Relaxed point defects in SrSb2O6 (P-31m)

Each is one defect in a periodic cell, named by the atoms that it adds and removes. Nearby atoms may have rearranged, and its site needn't be the most stable one. Unless it was free, the lattice is the bulk crystal's, which may come from another functional.

One interstitial H atom (HO48Sb16Sr8, charge +1), loosely relaxed in r2SCAN:
73
Lattice="-5.2911 -9.1644 0 -10.5821 0 0 0 0 -10.7928" pbc="T T T"
H -13.334 -9.162 -10.315
O -8.519 0 -9.431
O -11.556 -7.45 -9.206
O -6.282 -7.42 -9.2
O -14.202 -6.286 -9.222
O -8.911 -6.341 -9.193
O -11.218 -4.601 -9.202
O -5.927 -4.563 -9.202
O -8.911 -2.878 -9.223
O -3.62 -2.825 -9.192
O -11.573 -1.745 -9.2
O -6.263 -1.714 -9.207
O -3.22 -0.001 -9.184
Sb -13.194 -7.567 -8.113
Sb -7.906 -7.639 -8.054
Sb -10.542 -6.111 -8.091
Sb -5.284 -6.099 -8.113
Sb -10.574 -3.066 -8.113
Sb -5.25 -3.054 -8.091
Sb -7.902 -1.598 -8.115
Sb -2.615 -1.526 -8.053
O -14.863 -7.484 -7.063
O -9.57 -1.681 -7.064
O -7.348 -0.001 -7.1
O -9.571 -7.445 -6.974
O -12.193 -6.309 -6.976
O -6.908 -6.3 -6.975
O -9.891 -4.571 -7.002
O -4.602 -4.594 -7.001
O -12.199 -2.865 -6.974
O -6.902 -2.855 -6.977
O -4.279 -1.721 -6.973
O -1.953 0 -6.958
Sr -7.938 -4.578 -5.364
Sr -2.648 -4.586 -5.364
Sr -10.536 0 -5.367
Sr -5.347 0 -5.38
O -6.301 -7.443 -3.816
O -14.234 -6.333 -3.769
O -8.975 -6.298 -3.822
O -11.256 -4.574 -3.79
O -5.963 -4.59 -3.791
O -3.683 -2.865 -3.821
O -8.943 -2.832 -3.769
O -1.009 -1.719 -3.815
O -3.332 0 -3.849
O -11.606 -7.463 -3.739
O -6.314 -1.702 -3.739
O -8.566 -0.001 -3.72
Sb -7.971 -7.631 -2.747
Sb -10.608 -6.097 -2.682
Sb -5.309 -6.123 -2.686
Sb -5.316 -3.068 -2.682
Sb -10.6 -3.042 -2.686
Sb -2.68 -1.532 -2.747
Sb -13.246 -7.634 -2.613
Sb -7.954 -1.531 -2.613
O -9.59 -7.415 -1.599
O -6.962 -6.344 -1.601
O -9.955 -4.572 -1.58
O -4.662 -4.594 -1.58
O -1.67 -2.819 -1.6
O -4.299 -1.749 -1.599
O -2.096 0.001 -1.617
O -4.334 -7.446 -1.546
O -12.245 -6.294 -1.548
O -6.953 -2.872 -1.548
O -9.623 -1.72 -1.545
O -7.369 0 -1.408
Sr -0.239 -0.002 -0.056
Sr -7.937 -4.639 -0.017
Sr -2.644 -4.526 -0.016
Sr -5.111 0.001 -0.013

One interstitial H atom (HO48Sb16Sr8, charge -1), loosely relaxed in r2SCAN:
73
Lattice="-5.2911 -9.1644 0 -10.5821 0 0 0 0 -10.7928" pbc="T T T"
Sr -2.594 -4.471 -10.771
Sr -5.185 -0.112 -10.773
Sr -0.116 -0.053 -10.772
Sr -7.92 -4.6 -10.749
H -13.189 -7.668 -10.187
O -8.454 -9.153 -9.204
O -6.219 -7.381 -9.182
O -11.174 -4.687 -9.184
O -3.714 -2.786 -9.205
O -11.603 -1.865 -9.204
O -6.373 -1.742 -9.187
O -11.204 -7.647 -9.11
O -8.789 -6.264 -9.083
O -3.645 -5.952 -9.137
O -6.041 -4.528 -9.089
O -8.932 -3.009 -9.092
O -8.913 -0.222 -9.116
Sb -13.207 -7.657 -8.47
Sb -2.634 -1.544 -8.072
Sb -7.824 -7.647 -8.04
Sb -10.499 -6.206 -8.043
Sb -5.235 -6.038 -8.047
Sb -10.607 -3.16 -8.043
Sb -5.334 -2.997 -8.045
Sb -8.026 -1.562 -8.047
O -12.633 -9.127 -7.125
O -14.766 -7.418 -7.119
O -12.23 -6.416 -7.128
O -1.714 -2.942 -6.992
O -4.304 -1.642 -6.993
O -1.881 -0.055 -6.988
O -9.433 -7.452 -6.879
O -6.825 -6.367 -6.883
O -9.993 -4.661 -6.884
O -4.683 -4.487 -6.893
O -6.942 -2.779 -6.889
O -9.639 -1.859 -6.885
Sr -15.735 -9.078 -5.469
Sr -10.715 -9.127 -5.468
Sr -13.185 -4.759 -5.468
Sr -7.92 -4.603 -5.414
O -6.297 -7.472 -3.805
O -11.59 -7.403 -3.795
O -14.238 -6.374 -3.794
O -8.937 -6.295 -3.793
O -11.221 -4.57 -3.805
O -5.942 -4.633 -3.794
O -8.88 -2.872 -3.795
O -3.601 -2.926 -3.843
O -6.244 -1.758 -3.806
O -11.529 -1.695 -3.841
O -8.513 -0.02 -3.797
O -3.342 -0.013 -3.842
Sb -2.63 -1.544 -2.783
Sb -13.213 -7.655 -2.651
Sb -7.962 -7.658 -2.725
Sb -5.297 -6.161 -2.68
Sb -10.584 -6.092 -2.68
Sb -5.251 -3.106 -2.724
Sb -10.546 -3.036 -2.724
Sb -7.88 -1.548 -2.682
O -14.889 -7.504 -1.583
O -9.599 -7.448 -1.598
O -6.95 -6.352 -1.589
O -12.241 -6.281 -1.582
O -9.921 -4.565 -1.589
O -4.615 -4.629 -1.598
O -6.889 -2.884 -1.59
O -12.19 -2.817 -1.629
O -4.241 -1.794 -1.627
O -9.547 -1.722 -1.599
O -7.214 -0.019 -1.584
O -2.039 -0.024 -1.628
